Relaxed structures: amorphous SiO2/HfO2 with an oxide layer of 75% Gd and 25% Al

Each slab has the added oxide between SiO2 below and HfO2 above. Learned potentials melted, quenched and relaxed it. DFT then relaxed only its middle, for up to 12 steps.

A slab (Al2Gd6Hf24O108Si24), relaxed in r2SCAN:
164
Lattice="10.5 0 0 0 10.5 0 0 0 29" pbc="T T F"
O 4.412 6.795 5.195
O 7.144 5.593 5.296
O 6.762 8.245 5.334
O 9.366 8.758 5.343
O 7.743 0.365 5.529
O 1.712 7.989 5.525
O 1.966 5.513 5.731
Si 6.051 6.814 5.71
O 9.973 4.476 5.777
Si 2.872 6.86 5.915
Si 7.913 9.271 5.923
O 7.751 3.126 6.074
Si 8.308 4.665 6.1
O 5.55 1.588 6.204
Si 0.274 8.526 6.163
Si 7.18 1.645 6.404
Si 0.908 4.649 6.636
O 0.64 10.018 6.654
O 3.124 0.401 6.755
O 1.903 3.441 7.159
Si 4.538 0.977 7.322
O 5.881 6.712 7.322
O 10.245 7.582 7.362
O 8.402 5.485 7.497
O 3.268 7.054 7.493
Si 1.796 0.036 7.625
O 7.734 9.245 7.572
O 4.245 4.676 7.697
O 7.498 1.3 7.982
O 0.429 5.288 8.069
Si 4.544 6.226 8.08
Si 9.655 6.299 8.147
Si 3.195 3.532 8.171
O 5.365 10.351 8.173
O 4.045 2.17 8.28
O 1.057 1.199 8.519
Si 6.973 10.341 8.531
O 2.264 9.379 8.67
O 2.393 3.503 9.628
O 9.179 6.795 9.595
Si 1.102 2.313 9.723
O 4.781 6.11 9.675
Si 2.709 8.645 10.042
O 10.274 3.097 10.072
O 4.348 8.521 10.073
O 7.317 10.191 10.069
O 1.858 7.275 10.36
Si 5.193 7.3 10.801
O 6.835 7.44 10.869
O 1.486 1.407 11.006
Si 8.346 6.775 11.005
O 6.335 1.762 11.449
O 2.265 9.461 11.37
Si 7.076 0.309 11.549
Gd 3.078 5.108 11.573
O 8.273 5.319 11.622
Al 0.64 7.226 11.699
Gd 9.829 3.891 12.034
O 0.759 5.522 11.955
O 9.383 7.723 11.952
O 4.42 6.819 12.088
O 4.78 3.8 12.293
Si 2.145 1.497 12.45
O 6.043 9.833 12.375
O 8.395 0.219 12.463
O 3.542 0.666 12.515
Si 5.921 2.756 12.696
O 2.107 3.008 12.925
Si 2.511 9.568 12.971
O 1.697 8.013 13.213
O 7.422 3.139 13.263
Al 4.992 0.162 13.542
O 1.403 0.289 13.472
Gd 7.985 8.996 13.727
O 2.718 5.523 13.765
O 5.262 1.883 13.952
O 3.772 9.365 14.038
O 9.809 2.565 14.064
Si 2.091 6.849 14.381
Si 8.311 2.931 14.627
Gd 3.575 3.623 14.603
O 6.425 7.463 14.644
O 5.368 4.673 14.922
O 6.138 10.071 14.942
O 8.364 4.407 15.267
O 0.808 6.719 15.319
Gd 0.127 1.05 15.393
Hf 6.852 5.629 15.534
O 9.331 9.544 15.482
O 3.167 7.356 15.555
Hf 4.95 8.396 15.631
O 7.953 1.735 15.685
O 2.218 2.206 15.851
Hf 6.591 0.511 16.7
O 7.97 7.014 16.808
O 2.135 4.662 16.892
Hf 1.81 6.727 17.131
O 4.848 9.905 17.098
Si 1.773 3.081 17.167
Hf 9.436 8.421 17.182
O 0.191 2.517 17.291
O 1.003 8.777 17.253
O 6.384 4.913 17.374
O 5.338 7.435 17.353
O 5.754 2.038 17.64
O 10.44 6.467 17.724
O 7.514 9.593 17.742
Hf 6.894 6.581 18.442
O 2.355 2.621 18.596
Hf 7.023 3.387 18.561
O 2.921 7.767 18.598
O 9.733 9.681 18.76
O 8.465 2.012 18.923
Hf 4.563 8.905 18.895
O 8.141 5.019 19.152
Hf 1.337 9.257 19.213
Hf 10.358 2.232 19.339
O 8.497 7.571 19.322
O 3.161 10.272 19.282
Gd 4.214 1.82 19.387
Hf 9.882 5.901 19.541
Hf 7.906 9.461 19.746
O 6.058 0.103 19.858
O 5.748 3.642 19.935
O 0.305 4.103 19.888
O 6.044 7.824 19.876
O 0.757 0.6 20.007
O 0.642 7.517 20.024
O 4.489 2.239 21.611
O 9.743 2.238 21.587
O 4.488 5.738 21.61
O 9.742 5.736 21.587
O 4.488 9.238 21.611
O 9.741 9.237 21.587
O 1.771 2.231 21.796
O 7.016 2.24 21.795
O 1.77 5.733 21.794
O 7.015 5.738 21.795
O 1.771 9.233 21.797
O 7.013 9.239 21.797
Hf 0.656 0.482 22.075
Hf 5.901 0.489 22.092
Hf 0.656 3.982 22.072
Hf 5.901 3.988 22.093
Hf 0.655 7.483 22.072
Hf 5.901 7.487 22.092
Hf 3.236 2.232 23.194
Hf 8.493 2.237 23.175
Hf 3.235 5.732 23.192
Hf 8.493 5.736 23.174
Hf 3.236 9.232 23.194
Hf 8.492 9.237 23.175
O 9.784 0.487 23.543
O 9.787 3.984 23.543
O 9.785 7.487 23.541
O 2.088 0.482 23.615
O 4.531 0.486 23.567
O 7.345 0.49 23.61
O 2.088 3.982 23.61
O 4.531 3.986 23.568
O 7.346 3.989 23.611
O 2.088 7.482 23.61
O 4.531 7.484 23.567
O 7.346 7.487 23.609

A slab (Al2Gd6Hf24O108Si24), relaxed in r2SCAN:
164
Lattice="10.5 0 0 0 10.5 0 0 0 29" pbc="T T F"
O 4.008 6.889 5.229
O 0.987 2.714 5.367
O 1.86 5.415 5.355
O 1.375 8.033 5.413
O 0.278 0.039 5.559
O 5.607 4.732 5.599
O 6.736 7.254 5.614
Si 2.464 6.873 5.826
O 9.162 8.438 5.767
Si 5.41 6.345 5.923
O 5.872 1.86 5.95
Si 0.933 4.253 5.988
O 9.908 4.815 6.094
Si 0.179 8.973 6.066
Si 1.073 1.298 6.219
O 6.916 9.828 6.213
O 2.594 0.757 6.44
Si 6.163 3.413 6.416
O 7.766 3.491 6.435
Si 7.649 8.38 6.405
Si 6.219 0.589 6.947
Si 8.824 4.387 7.235
O 2.664 7.051 7.446
O 1.383 4.031 7.518
O 5.21 6.527 7.522
O 4.829 0.07 7.643
O 0.527 1.597 7.748
O 0.377 8.959 7.664
Si 3.307 0.58 7.895
O 5.564 3.476 7.917
O 8.032 5.595 7.914
O 7.77 8.082 8.015
O 7.292 1.156 8.059
Si 3.836 6.4 8.373
O 3.392 2.081 8.517
Si 0.557 3.048 8.497
O 9.531 3.603 8.475
O 3.46 4.846 8.495
Si 4.21 3.451 8.781
Si 8.353 6.84 8.869
O 2.446 10.055 8.857
Si 0.762 9.692 9.023
O 9.96 6.8 9.051
O 9.753 10.425 9.227
Si 8.28 0.667 9.353
O 4.099 7.134 9.778
O 0.777 2.777 10.073
O 0.874 8.65 10.245
O 7.233 10.227 10.185
Si 0.441 7.089 10.308
O 8.748 1.858 10.377
O 4.569 3.46 10.351
O 7.736 6.832 10.377
O 1.602 6.06 10.573
Si 10.18 2.143 11.122
Si 4.429 7.339 11.346
O 5.435 8.669 11.405
O 3.577 1.332 11.649
Si 6.798 9.556 11.569
O 0.434 0.797 11.735
Si 3.842 2.922 11.672
O 10.025 6.953 11.697
Si 8.413 7.128 11.85
O 5.055 6.04 12.048
O 2.486 3.668 12.239
O 8.058 8.711 12.174
O 3.201 7.83 12.288
O 9.791 3.081 12.394
Gd 1.837 5.982 12.741
O 6.356 0.052 12.778
Gd 3.953 10.17 12.858
O 4.828 3.31 12.969
O 7.865 6.263 13.053
Si 0.749 0.436 13.302
Al 5.034 5.015 13.44
O 1.783 9.784 13.665
O 9.79 0.492 14.047
O 1.295 1.815 14.052
O 3.401 5.056 14.227
Hf 9.887 2.67 14.298
Hf 2.972 2.957 14.264
O 0.676 7.049 14.43
Gd 7.668 0.026 14.539
O 3.994 1.271 14.483
Al 7.36 6.481 14.702
O 6.03 5.296 14.866
O 0.585 4.129 14.968
O 7.026 8.203 15.131
O 8.18 2.394 15.187
O 4.177 7.483 15.564
O 8.578 5.71 15.727
Gd 2.107 8.522 15.692
Hf 0.082 5.819 15.834
O 6.103 0.162 15.981
O 3.448 3.104 16.206
Hf 5.455 8.76 16.321
O 3.712 9.89 16.261
Gd 3.943 5.399 16.421
Hf 4.436 1.266 16.535
O 1.953 6.454 16.576
Gd 7.345 3.938 16.774
O 5.86 2.382 17.49
O 10.231 0.945 17.722
O 0.791 8.853 17.65
O 5.752 5.293 17.758
O 10.464 5.867 17.858
O 6.034 8.646 18.208
O 8.754 3.785 18.449
Si 10.372 9.966 18.446
O 4.338 0.529 18.571
Hf 1.669 6.903 18.556
O 3.143 8.227 18.571
O 8.894 9.263 18.604
O 3.181 5.516 18.785
O 7.831 1.452 19.326
Hf 5.928 1.697 19.371
Hf 9.675 1.977 19.419
Hf 4.472 9.149 19.538
Hf 9.567 5.298 19.567
Hf 4.967 5.385 19.552
O 8.097 6.656 19.645
Hf 7.534 8.481 19.7
O 0.268 0.095 19.944
O 0.207 3.59 20.102
O 5.644 3.557 20.084
O 0.502 6.797 20.123
O 5.519 7.251 20.144
O 6.096 10.258 20.204
O 4.336 1.767 21.727
O 9.586 1.77 21.716
O 4.336 5.266 21.727
O 9.59 5.272 21.713
O 4.332 8.774 21.728
O 9.586 8.78 21.713
O 1.618 1.771 21.919
O 6.864 1.768 21.921
O 1.618 5.268 21.915
O 6.864 5.271 21.913
O 1.615 8.772 21.92
O 6.862 8.771 21.914
Hf 0.502 0.023 22.201
Hf 5.747 0.02 22.21
Hf 0.503 3.519 22.198
Hf 5.751 3.519 22.207
Hf 0.505 7.02 22.196
Hf 5.75 7.02 22.208
Hf 3.088 1.768 23.313
Hf 8.341 1.769 23.303
Hf 3.087 5.266 23.311
Hf 8.34 5.271 23.298
Hf 3.086 8.769 23.314
Hf 8.339 8.771 23.299
O 1.94 0.021 23.734
O 4.383 0.019 23.689
O 7.194 0.018 23.732
O 9.635 0.023 23.676
O 1.94 3.52 23.734
O 4.384 3.515 23.683
O 7.195 3.523 23.729
O 9.635 3.521 23.669
O 1.942 7.017 23.729
O 4.385 7.018 23.683
O 7.196 7.022 23.727
O 9.637 7.023 23.666

A slab (Al2Gd6Hf24O108Si24), relaxed in r2SCAN:
164
Lattice="10.5 0 0 0 10.5 0 0 0 29" pbc="T T F"
O 7.545 0.778 5.284
O 10.329 0.141 5.4
O 1.851 8.677 5.512
O 4.796 1.503 5.628
O 2.401 5.958 5.73
O 2.276 0.732 5.778
O 6.737 3.185 5.796
Si 8.825 0.057 6.013
Si 6.364 1.635 6.041
O 4.416 7.71 6.013
O 8.548 8.969 6.008
Si 1.202 10.078 6.106
O 6.147 5.694 6.208
Si 2.773 7.508 6.166
O 2.776 3.269 6.288
Si 3.366 1.736 6.395
O 0.393 4.509 6.744
Si 2.027 4.667 6.698
Si 6.69 4.343 6.909
O 9.346 6.672 6.949
Si 5.548 6.995 6.97
Si 8.456 7.984 7.274
O 8.913 0.657 7.545
O 8.212 4.478 7.452
O 6.854 7.806 7.482
O 6.475 1.238 7.624
Si 9.656 5.201 7.56
O 0.888 9.844 7.696
O 2.497 7.604 7.765
O 3.584 1.217 7.911
O 5.593 3.934 8.051
O 2.55 5.073 8.186
O 4.798 6.534 8.33
Si 7.773 1.135 8.607
O 9.142 8.653 8.578
Si 3.217 6.475 8.676
Si 0.05 9.358 8.998
O 10.115 5.268 9.107
O 8.252 2.528 9.254
Si 3.86 1.25 9.482
Si 5.37 3.846 9.666
O 0.616 8.044 9.792
O 7.559 0.139 9.88
O 4.931 2.328 9.964
O 0.059 0.129 10.065
O 2.354 1.556 10.074
O 4.364 10.371 10.11
O 4.326 4.886 10.209
O 2.993 7.056 10.22
O 6.733 4.098 10.605
Si 10.047 5.382 10.718
Si 1.457 0.48 10.804
Si 8.075 3.142 10.753
Si 1.779 7.896 10.87
O 2.183 9.521 10.945
O 1.139 5.364 11.121
O 5.436 8.267 11.098
O 9.344 3.995 11.211
O 9.32 6.613 11.406
Si 7.569 0.332 11.528
Si 4.927 9.704 11.498
Gd 5.108 6.284 11.69
O 7.97 1.901 11.78
O 6.044 0.225 12.072
O 2.305 3.266 12.284
O 8.406 9.812 12.442
O 1.565 0.728 12.457
Si 1.892 4.824 12.456
O 1.563 7.869 12.51
O 3.275 5.666 12.817
O 3.911 9.625 12.814
Al 2.176 9.518 12.951
O 6.695 6.785 13.169
Gd 8.767 7.709 13.165
Si 2.215 2.075 13.382
O 1.016 5.244 13.741
O 3.601 1.726 14.096
O 0.921 2.369 14.261
Hf 2.437 6.522 14.572
O 1.964 9.49 14.729
O 9.817 9.316 14.785
O 4.194 7.524 14.851
Hf 6.259 6.813 15.05
Gd 7.954 0.036 15.207
O 6.373 9.005 15.232
Gd 4.351 9.746 15.175
O 5.704 4.95 15.319
O 8.275 6.894 15.28
O 6.793 1.927 15.484
O 0.813 7.348 15.523
Si 0.639 8.968 15.612
Gd 4.691 3.144 15.808
O 9.382 3.803 15.769
O 2.664 5.265 15.959
Hf 0.515 2.561 16.129
O 9.53 1.27 16.374
O 2.369 1.696 16.479
Gd 9.739 5.837 16.511
Hf 7.847 2.989 16.875
O 0.672 9.439 17.217
O 3.862 9.621 17.399
O 0.742 4.104 17.507
O 7.8 5.001 17.485
O 8.006 10.179 17.538
O 3.834 3.974 17.733
O 6.029 2.681 17.789
Hf 2.418 0.508 18.03
Hf 2.449 5.42 17.983
Al 9.433 0.719 18.148
O 0.839 6.746 18.187
O 0.619 1.447 18.533
O 8.857 2.401 18.549
O 3.604 6.853 18.627
O 6.3 7.494 18.719
O 8.932 7.477 18.964
O 3.576 1.517 19.12
Hf 0.396 8.37 19.121
Hf 4.265 8.572 19.109
Hf 7.549 9.046 19.09
Hf 4.73 3.118 19.171
Hf 7.518 5.838 19.198
Hf 0.199 3.364 19.296
O 2.248 9.414 19.555
O 9.472 9.972 19.588
O 2.047 4.415 19.714
O 9.319 4.779 19.738
O 5.809 9.845 19.717
O 5.908 4.758 19.752
O 0.568 3.322 21.335
O 4.069 3.322 21.332
O 7.571 3.324 21.33
O 0.561 8.573 21.327
O 4.07 8.572 21.327
O 7.58 8.574 21.327
O 0.568 0.601 21.522
O 4.069 0.597 21.523
O 7.571 0.6 21.519
O 0.566 5.848 21.523
O 4.067 5.847 21.524
O 7.569 5.85 21.519
Hf 2.315 4.733 21.817
Hf 5.819 4.734 21.814
Hf 9.316 4.731 21.815
Hf 2.316 9.986 21.811
Hf 5.822 9.985 21.809
Hf 9.319 9.982 21.812
Hf 0.568 2.067 22.917
Hf 4.069 2.069 22.914
Hf 7.571 2.067 22.913
Hf 0.565 7.32 22.912
Hf 4.069 7.319 22.911
Hf 7.57 7.319 22.91
O 2.318 0.921 23.338
O 5.82 0.92 23.337
O 9.319 0.916 23.34
O 2.319 3.362 23.29
O 5.82 3.361 23.285
O 9.315 3.359 23.289
O 2.317 6.173 23.339
O 5.819 6.172 23.338
O 9.316 6.168 23.339
O 2.315 8.613 23.279
O 5.821 8.612 23.279
O 9.319 8.611 23.29

A slab (Al2Gd6Hf24O108Si24), relaxed in r2SCAN:
164
Lattice="10.5 0 0 0 10.5 0 0 0 29" pbc="T T F"
O 3.939 5.173 5.339
O 6.318 6.711 5.316
O 8.316 8.392 5.495
O 9.181 1.003 5.636
O 1.421 1.264 5.57
O 1.202 4.577 5.635
O 3.978 0.631 5.771
O 8.992 4.563 5.833
O 10.44 6.802 5.843
O 5.67 9.144 5.803
O 0.269 9.429 5.771
O 6.534 1.057 5.995
Si 5.37 5.598 6.008
Si 6.825 8.054 6.078
Si 0.126 0.5 6.154
O 6.305 4.277 6.165
Si 2.709 4.539 6.227
Si 9.786 8.22 6.201
Si 10.389 5.257 6.316
Si 5.329 0.082 6.445
Si 2.78 1.459 6.439
O 3.137 3.019 6.524
Si 7.97 1.132 6.718
Si 7.769 4.099 6.823
O 8.038 2.604 7.353
O 4.993 6.322 7.409
O 2.613 5.385 7.611
O 7.034 8.044 7.707
O 0.086 0.824 7.766
O 9.595 8.329 7.817
O 8.042 10.459 7.83
O 2.591 0.856 7.94
O 10.423 5.112 7.95
O 5.168 0.045 8.069
O 7.86 4.992 8.173
Si 8.206 8.943 8.395
Si 3.793 6.082 8.452
Si 1.27 0.757 8.867
Si 9.235 4.966 9.042
O 3.254 7.409 9.199
O 4.533 5.185 9.596
Si 5.186 0.19 9.681
O 1.288 9.89 9.715
O 1.022 1.949 9.927
O 9.591 3.712 9.919
O 8.245 8.73 9.984
O 8.922 6.15 10.055
O 4.458 1.587 10.183
O 6.672 0.308 10.32
O 4.55 9.349 10.345
Si 3.622 8.072 10.638
O 8.984 1.48 10.779
Si 10.243 2.527 10.78
Si 9.014 7.541 10.796
O 0.081 7.828 10.839
Si 4.944 5.393 11.141
Si 0.933 9.165 11.137
Si 7.504 1.237 11.365
Si 4.915 2.427 11.515
O 6.529 2.588 11.501
O 6.468 5.563 11.588
O 4.219 6.825 11.584
O 2.37 8.479 11.561
O 4.321 3.965 11.76
O 0.261 2.999 12.213
O 8.316 7.437 12.259
O 0.219 9.996 12.262
O 4.24 1.657 12.765
Si 7.416 6.143 12.848
O 7.644 0.811 12.902
Gd 2.18 3.252 13.244
O 8.394 4.995 13.358
O 3.916 9.447 13.516
O 2.107 5.383 13.698
Si 3.921 0.469 13.946
Gd 3.189 7.377 13.908
Gd 9.17 9.984 13.854
O 6.433 6.756 13.956
Gd 8.335 2.946 14.209
O 2.473 1.067 14.376
O 9.789 1.426 14.546
O 5.038 0.733 15.079
O 1.255 3.199 15.176
O 0.403 9.817 15.294
Gd 0.496 5.288 15.355
O 7.558 9.627 15.585
Hf 0.938 1.295 15.703
O 1.691 7.354 15.659
O 4.305 7.234 15.753
O 9.298 3.954 15.936
Gd 6.417 7.677 15.905
O 7.436 2.279 16.126
O 9.501 7.227 16.139
Al 0.383 8.377 16.171
Hf 6.465 0.608 16.39
O 1.603 5.293 17.261
Hf 3.051 6.697 17.292
O 2.181 1.133 17.393
O 10.117 1.404 17.549
O 5.514 9.335 17.471
O 5.07 1.486 17.721
Hf 8.839 3.168 17.662
O 4.499 5.405 17.719
O 2.808 8.723 17.824
O 10.495 8.887 17.834
Hf 3.67 0.002 18.13
O 7.042 6.748 18.066
Hf 9.044 7.102 18.113
O 9.561 5.165 18.184
O 7.712 0.988 18.397
Al 9.188 10.405 18.409
O 7.138 3.685 18.632
O 8.133 8.949 18.762
Hf 5.777 5.223 19.097
Hf 1.103 1.713 19.224
Hf 0.933 5.02 19.177
O 2.161 6.781 19.24
Hf 6.139 1.969 19.297
O 2.059 3.41 19.277
Hf 6.218 8.679 19.256
Hf 1.341 8.648 19.384
O 10.067 3.191 19.59
O 2.362 10.494 19.661
O 10.249 0.009 19.798
O 4.944 3.499 19.826
O 5.117 7.081 19.78
O 10.213 7.115 19.769
O 5.141 10.436 19.76
O 0.922 1.721 21.391
O 6.173 1.722 21.393
O 0.923 5.231 21.389
O 6.173 5.227 21.393
O 0.925 8.729 21.39
O 6.174 8.728 21.392
O 3.646 1.732 21.586
O 8.895 1.732 21.586
O 3.646 5.231 21.587
O 8.894 5.231 21.585
O 3.646 8.73 21.586
O 8.897 8.73 21.586
Hf 4.76 3.482 21.879
Hf 10.009 3.483 21.875
Hf 4.761 6.982 21.876
Hf 10.011 6.981 21.874
Hf 4.761 10.481 21.876
Hf 10.011 10.481 21.874
Hf 2.175 1.728 22.975
Hf 7.426 1.728 22.977
Hf 2.174 5.23 22.975
Hf 7.426 5.23 22.977
Hf 2.175 8.729 22.975
Hf 7.427 8.729 22.976
O 0.883 3.482 23.345
O 0.882 6.982 23.347
O 6.133 6.984 23.349
O 0.882 10.481 23.347
O 6.133 10.481 23.349
O 3.323 3.48 23.403
O 6.133 3.48 23.35
O 8.574 3.482 23.402
O 3.323 6.98 23.4
O 8.574 6.979 23.401
O 3.323 10.48 23.399
O 8.574 10.48 23.399

A slab (Al2Gd6Hf24O108Si24), relaxed in r2SCAN:
164
Lattice="10.5 0 0 0 10.5 0 0 0 29" pbc="T T F"
O 1.486 5.811 5.109
O 1.448 0.438 5.402
O 2.027 2.975 5.364
O 0.643 8.482 5.465
O 9.312 0.175 5.783
O 3.98 1.221 5.78
Si 1.259 4.335 5.822
O 6.756 0.891 5.945
O 10.128 4.132 5.861
Si 1.515 7.2 6.018
O 5.111 9.277 6.026
Si 0.287 9.986 6.024
Si 2.407 1.551 6.098
O 3.102 7.544 6.231
Si 5.26 0.381 6.351
Si 8.188 0.898 6.757
Si 4.492 8.036 6.909
O 7.865 5.227 7.038
O 8.543 2.497 7.084
Si 9.067 4.085 7.117
O 5.612 6.841 7.105
O 1.867 4.511 7.325
O 0.76 6.857 7.424
O 0.387 9.993 7.647
O 2.063 1.444 7.728
Si 6.961 6.324 7.904
O 5.217 0.581 7.951
O 8.077 10.421 8.102
Si 0.943 5.465 8.245
O 7.754 7.709 8.336
O 10.018 4.666 8.368
O 4.125 8.691 8.366
Si 0.948 0.635 8.649
Si 7.73 9.17 9.062
Si 4.861 9.972 9.059
O 10.414 1.763 9.218
O 6.643 5.46 9.223
O 1.507 5.766 9.7
O 6.25 9.398 9.673
O 8.388 3.397 9.948
O 1.431 10.26 9.949
O 4.038 0.083 10.283
Si 7.132 4.367 10.32
O 8.766 9.234 10.286
Si 9.794 2.682 10.432
O 5.796 3.453 10.52
O 3.12 4.024 10.689
O 0.457 3.711 10.956
Si 1.693 4.763 10.959
Si 4.453 3.515 11.424
Si 1.538 9.588 11.427
O 7.578 5.214 11.605
O 2.268 8.143 11.613
O 9.411 1.719 11.653
Si 4.007 0.447 11.861
Si 9.01 9.122 11.876
O 4.146 2.044 12.031
O 0.087 9.38 12.088
O 1.794 5.655 12.289
O 8.471 7.675 12.336
O 2.463 0.103 12.361
O 5.223 10.377 12.691
O 4.833 4.259 12.778
Si 7.788 6.26 12.809
O 8.275 10.223 12.826
Si 2.269 7.098 12.899
Si 8.965 1.218 13.149
O 6.349 6.666 13.422
O 3.761 7.044 13.565
O 7.797 2.159 13.764
O 8.753 5.643 13.904
Gd 5.825 8.78 14.009
O 10.231 1.214 14.123
Gd 5.57 2.309 14.177
O 1.344 7.509 14.159
Hf 4.884 5.448 14.415
O 0.27 4.327 14.852
O 6.309 4.253 15.024
O 3.119 4.59 15.003
Gd 1.667 0.915 15.102
O 3.832 1.337 15.112
O 4.071 9.328 15.09
Gd 8.595 3.785 15.307
Gd 9.98 6.826 15.333
Si 1.653 4.287 15.665
O 9.108 8.673 15.794
Gd 2.951 7.748 15.93
O 6.493 9.719 15.873
O 5.196 6.695 16.04
O 6.083 1.849 16.338
O 1.573 9.599 16.332
Hf 4.771 0.134 16.535
O 1.604 2.834 16.483
O 1.441 5.714 16.566
O 8.373 5.715 16.619
Al 7.939 9.411 16.82
Hf 6.617 6.175 17.38
O 8.592 3.27 17.555
O 4.057 8.949 17.719
O 8.296 0.448 17.75
O 3.088 0.971 17.854
O 7.575 7.98 17.958
Hf 6.856 2.211 18.096
O 6.189 4.3 18.089
O 3.102 4.15 18.173
Al 1.876 2.528 18.329
O 2.122 7.594 18.292
Hf 1.702 9.779 18.258
O 5.716 0.42 18.443
O 0.696 1.07 18.65
Hf 1.578 5.582 18.555
O 0.595 3.79 18.916
O 10.237 6.192 18.957
O 5.247 6.426 19.005
O 10.386 9.163 18.973
Hf 9.175 4.27 19.214
Hf 9.377 0.516 19.403
Hf 4.581 4.429 19.425
Hf 8.936 7.726 19.445
Hf 3.854 7.789 19.373
Hf 4.21 0.979 19.582
O 5.429 2.595 19.654
O 8.319 2.402 19.885
O 7.986 5.909 19.907
O 2.79 2.411 19.975
O 2.957 5.966 20.016
O 3 9.63 19.975
O 8.139 9.516 20.066
O 4.092 0.742 21.593
O 9.339 0.751 21.581
O 4.096 4.244 21.59
O 9.34 4.248 21.584
O 4.096 7.736 21.596
O 9.343 7.745 21.585
O 1.565 0.737 21.777
O 6.811 0.752 21.785
O 1.565 4.236 21.779
O 6.813 4.253 21.79
O 1.569 7.735 21.784
O 6.814 7.748 21.788
Hf 2.681 2.488 22.07
Hf 7.927 2.501 22.069
Hf 2.683 5.985 22.074
Hf 7.929 6 22.074
Hf 2.682 9.488 22.075
Hf 7.926 9.501 22.068
Hf 0.092 0.739 23.165
Hf 5.343 0.747 23.178
Hf 0.093 4.237 23.168
Hf 5.342 4.247 23.18
Hf 0.094 7.737 23.169
Hf 5.345 7.744 23.183
O 4.049 2.496 23.547
O 9.299 2.497 23.541
O 9.297 5.995 23.547
O 9.296 9.5 23.539
O 1.241 2.485 23.591
O 6.492 2.498 23.6
O 1.238 5.984 23.593
O 4.046 5.988 23.555
O 6.491 6 23.606
O 1.237 9.487 23.592
O 4.045 9.494 23.554
O 6.488 9.498 23.597

A slab (Al2Gd6Hf24O108Si24), relaxed in r2SCAN:
164
Lattice="10.5 0 0 0 10.5 0 0 0 29" pbc="T T F"
O 3.78 10.468 5.13
O 1.109 0.936 5.209
O 9.047 0.356 5.42
O 6.567 9.819 5.389
O 8.426 7.992 5.548
Si 2.573 0.771 5.89
Si 8.095 9.594 5.921
Si 10.237 1.318 6.044
O 6.473 6.124 6.046
O 10.096 2.97 6.054
Si 5.128 10.182 6.054
O 3.135 2.263 6.229
O 8.878 5.301 6.293
Si 7.968 6.648 6.403
O 5.051 3.951 6.574
O 5.435 1.147 6.736
O 4.681 8.892 6.94
Si 4.541 2.48 7.025
Si 9.962 4.317 7.017
Si 5.628 5.337 7.197
O 0.673 5.413 7.296
O 2.347 10.496 7.326
O 8.275 9.634 7.534
O 10.433 0.871 7.599
O 2.32 7.533 7.715
O 4.578 6.407 7.804
O 7.896 7.128 7.972
Si 3.906 7.888 7.953
Si 0.96 6.769 8.19
O 10.276 7.886 8.178
Si 1.273 0.52 8.43
O 6.603 4.826 8.395
O 9.624 3.639 8.463
Si 8.754 8.41 8.486
O 4.354 2.448 8.631
O 1.813 1.858 9.163
O 2.489 4.283 9.254
Si 3.068 2.79 9.533
O 3.829 8.525 9.466
O 1.449 9.88 9.556
O 0.957 6.333 9.746
Si 9.474 3.161 9.994
Si 7.01 4.823 9.986
O 8.531 8.834 10.004
Si 1.441 4.939 10.312
O 7.962 3.556 10.354
Si 2.718 9.281 10.429
O 7.758 6.114 10.547
O 9.578 1.627 10.556
O 0.231 3.929 10.704
O 5.718 4.569 10.998
O 3.45 2.773 11.126
O 1.874 8.27 11.432
O 3.46 10.293 11.422
O 2.314 5.157 11.662
Gd 8.033 7.793 11.738
Si 9.542 0.955 12.044
O 10.493 10.143 11.991
Si 3.051 3.849 12.256
Si 0.818 8.852 12.498
O 8.151 0.402 12.628
Si 5.721 4.944 12.572
O 5.909 6.588 12.651
O 10.189 7.616 12.767
O 10.102 2.129 13.091
O 10.43 4.911 13.094
O 4.247 4.455 13.172
O 2.006 3.148 13.283
Si 0.394 3.441 13.612
O 6.752 4.257 13.6
Gd 3.747 10.214 13.584
O 6.95 8.649 13.688
O 1.562 9.325 13.845
Si 10.159 6.327 13.863
Al 7.16 10.382 13.957
O 5.654 0.785 14.105
Si 5.785 7.513 14.055
O 4.397 8.271 14.086
O 8.66 6.297 14.397
O 0.78 6.653 14.95
Al 7.386 5.232 14.952
O 0.519 3.577 15.212
O 6.122 6.452 15.224
Gd 2.44 5.193 15.534
O 7.735 0.303 15.583
Gd 6.352 2.156 15.739
O 3.057 0.058 15.918
O 7.833 3.833 15.944
Gd 1.427 8.683 15.979
Gd 1.392 1.722 16.121
O 3.266 3.223 16.225
O 10.462 -0.001 16.344
O 3.043 7.174 16.299
Hf 8.719 0.032 17.3
O 7.736 1.831 17.631
O 5.099 1.771 17.657
O 10.343 2.345 17.658
O 10.419 8.215 17.652
O 7.818 8.736 17.669
Hf 3.86 0.001 17.793
Hf 8.719 3.725 17.817
O 2.301 5.156 17.758
O 10.051 5.333 17.844
O 7.539 5.53 17.765
O 4.969 8.767 17.813
O 4.766 5.273 17.963
O 2.429 1.48 18.243
Hf 3.565 3.517 18.206
Hf 3.627 7.04 18.165
Hf 8.807 7.024 18.213
O 2.419 9.158 18.229
Hf 6.363 1.773 19.33
Hf 0.94 5.257 19.316
Hf 6.238 5.357 19.345
Hf 6.345 8.855 19.317
O 7.457 0.062 19.365
Hf 0.786 1.97 19.377
O 7.377 3.595 19.369
Hf 0.859 8.659 19.354
O 2.094 6.979 19.501
O 10.475 0.048 19.63
O 2.093 3.563 19.621
O 4.867 0.102 19.736
O 7.405 7.124 19.672
O 4.902 3.457 19.801
O 10.053 3.596 19.832
O 4.911 7.085 19.826
O 10.073 7.033 19.854
O 0.792 5.305 21.449
O 0.788 1.809 21.451
O 6.041 1.809 21.456
O 6.041 5.311 21.457
O 0.79 8.806 21.45
O 6.044 8.806 21.455
O 8.762 1.81 21.644
O 8.764 5.313 21.644
O 8.765 8.81 21.645
O 3.516 1.812 21.653
O 3.514 5.313 21.651
O 3.513 8.814 21.652
Hf 4.63 0.062 21.944
Hf 9.879 0.062 21.932
Hf 4.63 3.563 21.941
Hf 9.878 3.561 21.93
Hf 4.628 7.064 21.943
Hf 9.88 7.061 21.931
Hf 2.042 1.811 23.037
Hf 7.295 1.809 23.038
Hf 2.042 5.309 23.037
Hf 7.297 5.311 23.038
Hf 2.04 8.81 23.038
Hf 7.298 8.808 23.038
O 0.749 0.06 23.406
O 6.003 0.06 23.413
O 0.749 3.561 23.405
O 6.002 3.563 23.413
O 0.748 7.061 23.406
O 6.002 7.066 23.413
O 3.189 0.062 23.468
O 8.445 0.06 23.46
O 3.19 3.561 23.465
O 8.443 3.561 23.457
O 3.188 7.061 23.466
O 8.445 7.059 23.461
